Relaxed point defects in CdSb2O6 (Pnma)

Each is one defect in a periodic cell, named by the atoms that it adds and removes. Nearby atoms may have rearranged, and its site needn't be the most stable one. Unless it was free, the lattice is the bulk crystal's, which may come from another functional.

Sb in place of one Cd atom (Cd15O96Sb33, charge +2, atomic moments summing to 0.9 μB), loosely relaxed in r2SCAN+rVV10:
144
Lattice="0 -7.4059 -10.6117 0 7.4059 -10.6117 10.9873 -7.4059 0" pbc="T T T"
O 10.761 -7.016 -19.921
O 5.248 -4.037 -19.794
O 3.864 -1.838 -18.953
Sb 7.006 -3.684 -18.831
Sb 3.948 -3.719 -18.294
O 7.116 -5.554 -18.159
O 8.681 -7.882 -17.93
O 5.716 -3.363 -17.332
O 0.267 -0.231 -17.227
O 9.748 -5.554 -16.973
O 3.166 -3.206 -16.566
O 3.184 -0.484 -16.558
O 1.57 1.853 -16.421
Sb 9.433 -7.415 -16.197
Sb 9.433 -3.692 -16.197
Cd 5.913 -5.554 -16.133
Cd 5.052 -1.857 -15.686
Sb 1.535 -3.697 -15.638
Sb 1.551 -0.058 -15.633
O 9.412 -9.258 -15.542
O 7.827 -6.895 -15.273
O 7.828 -4.213 -15.273
O 1.3 -1.86 -14.968
O 10.765 -7.041 -14.75
O 10.754 -11.452 -14.68
O 10.764 -4.066 -14.749
O 5.264 -7.07 -14.492
O 5.264 -4.038 -14.492
O 5.265 0.332 -14.494
O 6.851 -9.254 -14.223
O 6.85 -1.855 -14.223
O 2.313 -4.183 -13.904
O 2.326 0.515 -13.947
O 2.326 3.19 -13.947
O 3.866 -1.851 -13.649
Cd 10.518 -9.279 -13.462
Sb 7.028 -7.424 -13.537
Sb 7.027 -3.685 -13.536
Cd 10.518 -1.829 -13.462
Sb 7.028 -0.02 -13.529
Sb 3.965 -7.387 -12.983
Cd 0.457 -5.553 -13.027
Sb 3.965 -3.722 -12.982
Sb 3.966 0.02 -12.994
Cd 0.454 1.852 -13.039
O 7.114 -5.554 -12.883
O 8.67 -10.626 -12.594
O 8.678 -7.893 -12.62
O 8.678 -3.214 -12.621
O 8.671 -0.481 -12.594
O 4.157 -5.554 -12.307
O 4.146 1.851 -12.313
O 5.732 -7.745 -12.032
O 5.732 -3.364 -12.032
O 5.726 -0.34 -12.032
O 0.221 -3.383 -11.787
O 0.233 -0.345 -11.85
O 0.233 4.049 -11.85
O 9.655 -5.554 -11.572
O 9.663 -12.96 -11.529
O 3.164 -0.498 -11.279
O 3.164 4.201 -11.278
O 3.184 -7.881 -11.24
O 3.183 -3.227 -11.24
O 1.62 -5.555 -10.956
O 1.606 1.852 -10.999
Sb 9.429 -11.134 -10.862
Sb 9.452 -7.385 -10.89
Sb 9.452 -3.722 -10.891
Sb 9.428 0.026 -10.862
Cd 5.953 -5.554 -10.832
Cd 5.929 1.851 -10.828
Cd 5.044 -9.258 -10.389
Cd 5.043 -1.849 -10.388
Sb 1.545 -7.427 -10.323
Sb 1.545 -3.683 -10.321
Sb 1.533 -0.024 -10.344
Sb 1.533 3.726 -10.344
O 9.382 -9.267 -10.212
O 9.382 -1.841 -10.212
O 7.813 -6.923 -9.958
O 7.813 -4.184 -9.959
O 7.8 -11.606 -9.937
O 7.8 0.498 -9.936
O 1.324 -1.862 -9.641
O 1.323 5.565 -9.641
O 10.752 -7.071 -9.39
O 10.751 -4.037 -9.39
O 10.76 -11.497 -9.31
O 5.253 -7.061 -9.181
O 5.252 -4.047 -9.181
O 5.247 0.334 -9.181
O 6.827 -9.257 -8.902
O 6.827 -1.85 -8.902
O 2.309 0.48 -8.615
O 2.31 3.222 -8.615
O 2.264 -6.901 -8.534
O 2.263 -4.208 -8.533
O 3.864 -1.864 -8.341
Cd 10.512 -9.208 -8.179
Sb 7.031 -7.424 -8.228
Sb 7.03 -3.684 -8.229
Cd 10.512 -1.9 -8.179
Sb 7.005 -0.018 -8.219
Cd 0.462 1.852 -7.752
Sb 3.984 -7.387 -7.669
Sb 3.984 -3.721 -7.669
Sb 3.947 0.017 -7.681
Sb 0.485 -5.556 -7.637
O 7.107 -5.554 -7.571
O 8.68 -10.631 -7.318
O 8.666 -7.899 -7.291
O 8.666 -3.209 -7.292
O 4.141 -5.554 -6.983
O 4.143 1.852 -7.006
O 5.737 -7.742 -6.718
O 5.737 -3.366 -6.719
O 5.716 -0.34 -6.719
O 0.266 -3.467 -6.613
O 0.235 -0.345 -6.523
O 0.235 4.05 -6.524
O 9.664 -5.554 -6.272
O 3.166 -0.495 -5.953
O 3.184 -3.218 -5.946
O 1.611 1.852 -5.697
Sb 9.457 -7.37 -5.574
Sb 9.457 -3.737 -5.575
Cd 5.964 -5.554 -5.516
Cd 5.052 -1.846 -5.074
Sb 1.551 -3.642 -5.021
Sb 1.535 -0.003 -5.024
O 9.411 -9.255 -4.929
O 7.821 -6.919 -4.641
O 7.821 -4.189 -4.641
O 1.301 -1.841 -4.355
O 10.753 -7.061 -4.067
O 5.265 -4.035 -3.881
O 2.314 0.482 -3.291
O 3.867 -1.851 -3.037
Sb 7.028 -3.683 -2.917
Sb 3.966 -3.723 -2.381
O 7.108 -5.554 -2.258
O 5.726 -3.363 -1.419
O 0.221 -0.32 -1.176

One Cd vacancy (Cd15O96Sb32, charge -2), loosely relaxed in r2SCAN+rVV10:
143
Lattice="0 -7.4059 -10.6117 0 7.4059 -10.6117 10.9873 -7.4059 0" pbc="T T T"
O 10.722 -7.1 -20.006
O 5.261 -4.043 -19.802
Sb 7.037 -3.682 -18.854
O 3.898 -1.859 -18.945
Sb 3.967 -3.726 -18.297
O 7.091 -5.553 -18.203
O 8.642 -7.918 -17.9
O 5.733 -3.369 -17.345
O 0.219 -0.415 -17.104
O 9.603 -5.554 -16.851
O 3.178 -3.223 -16.572
O 3.182 -0.493 -16.568
Sb 9.477 -7.357 -16.208
Sb 9.478 -3.752 -16.208
O 1.674 1.852 -16.246
Cd 5.978 -5.554 -16.134
Cd 5.025 -1.854 -15.7
Sb 1.519 0.008 -15.674
Sb 1.53 -3.673 -15.644
O 9.355 -9.252 -15.525
O 7.808 -6.935 -15.26
O 7.808 -4.174 -15.26
O 1.357 -1.845 -14.96
O 10.754 -11.443 -14.686
O 10.751 -7.068 -14.67
O 10.752 -4.041 -14.669
O 5.25 -7.066 -14.484
O 5.25 -4.043 -14.485
O 5.258 0.34 -14.49
O 6.809 -9.259 -14.213
O 6.809 -1.849 -14.213
O 2.326 -4.196 -13.927
O 2.314 0.467 -13.911
O 2.314 3.237 -13.911
O 3.889 -1.854 -13.64
Cd 10.544 -9.247 -13.494
Sb 7.023 -7.426 -13.54
Sb 7.023 -3.683 -13.54
Cd 10.545 -1.862 -13.494
Sb 7.026 -0.022 -13.535
Cd 0.471 1.852 -13.055
Sb 3.948 -7.387 -12.975
Cd 0.461 -5.554 -13.039
Sb 3.948 -3.722 -12.975
Sb 3.952 0.02 -12.991
O 7.098 -5.554 -12.877
O 8.663 -10.616 -12.61
O 8.66 -7.887 -12.606
O 8.66 -3.22 -12.607
O 8.664 -0.491 -12.611
O 4.165 -5.554 -12.301
O 4.164 1.851 -12.309
O 5.724 -7.744 -12.03
O 5.724 -3.365 -12.03
O 5.723 -0.339 -12.034
O 0.247 -3.359 -11.86
O 0.234 -0.333 -11.837
O 0.235 4.037 -11.837
O 9.64 -12.96 -11.589
O 9.655 -5.554 -11.567
O 3.144 -7.89 -11.262
O 3.145 -3.219 -11.262
O 3.175 -0.48 -11.258
O 3.175 4.182 -11.257
O 1.611 -5.554 -11.012
O 1.612 1.851 -10.988
Sb 9.476 -11.126 -10.889
Sb 9.455 -7.383 -10.882
Sb 9.454 -3.724 -10.883
Sb 9.476 0.019 -10.888
Cd 5.951 -5.554 -10.824
Cd 5.959 1.852 -10.83
Cd 5.015 -9.249 -10.388
Cd 5.015 -1.859 -10.388
Sb 1.501 -7.394 -10.29
Sb 1.502 -3.714 -10.29
Sb 1.528 -0.023 -10.33
Sb 1.528 3.725 -10.329
O 9.357 -9.243 -10.239
O 9.357 -1.865 -10.239
O 7.808 -11.583 -9.977
O 7.816 -6.91 -9.954
O 7.816 -4.197 -9.954
O 7.808 0.476 -9.977
O 1.34 -1.848 -9.652
O 1.34 5.551 -9.652
O 10.723 -11.414 -9.394
O 10.752 -7.065 -9.376
O 10.751 -4.044 -9.377
O 5.274 -7.068 -9.183
O 5.274 -4.04 -9.183
O 5.261 0.341 -9.19
O 6.821 -9.255 -8.919
O 6.821 -1.852 -8.919
O 2.375 -6.92 -8.637
O 2.375 -4.189 -8.637
O 2.325 0.493 -8.61
O 2.326 3.21 -8.609
O 3.898 -1.842 -8.333
Cd 10.537 -9.309 -8.18
Sb 7.032 -7.426 -8.231
Sb 7.032 -3.681 -8.232
Cd 10.536 -1.8 -8.181
Sb 7.037 -0.019 -8.242
Sb 3.956 -7.379 -7.682
Sb 3.956 -3.728 -7.683
Sb 3.967 0.024 -7.684
Cd 0.451 1.852 -7.728
O 7.116 -5.553 -7.571
O 8.643 -10.596 -7.288
O 8.676 -7.886 -7.311
O 8.675 -3.222 -7.31
O 4.204 -5.554 -6.998
O 4.17 1.852 -6.998
O 5.735 -7.749 -6.729
O 5.735 -3.359 -6.729
O 5.733 -0.333 -6.733
O 0.22 -3.288 -6.491
O 0.236 -0.33 -6.54
O 0.236 4.033 -6.541
O 9.649 -5.554 -6.241
O 3.182 -3.209 -5.956
O 3.178 -0.478 -5.96
O 1.612 1.852 -5.682
Sb 9.457 -7.399 -5.577
Sb 9.457 -3.709 -5.576
Cd 5.962 -5.554 -5.521
Sb 1.52 -3.709 -5.063
Cd 5.025 -1.849 -5.088
Sb 1.531 -0.028 -5.032
O 9.356 -9.262 -4.914
O 7.814 -6.92 -4.648
O 7.814 -4.189 -4.647
O 1.357 -1.857 -4.348
O 10.753 -7.072 -4.075
O 5.258 -4.043 -3.877
O 2.326 0.495 -3.314
O 3.889 -1.849 -3.028
Sb 7.026 -3.681 -2.922
Sb 3.952 -3.723 -2.378
O 7.098 -5.554 -2.27
O 5.723 -3.364 -1.422
O 0.247 -0.343 -1.248
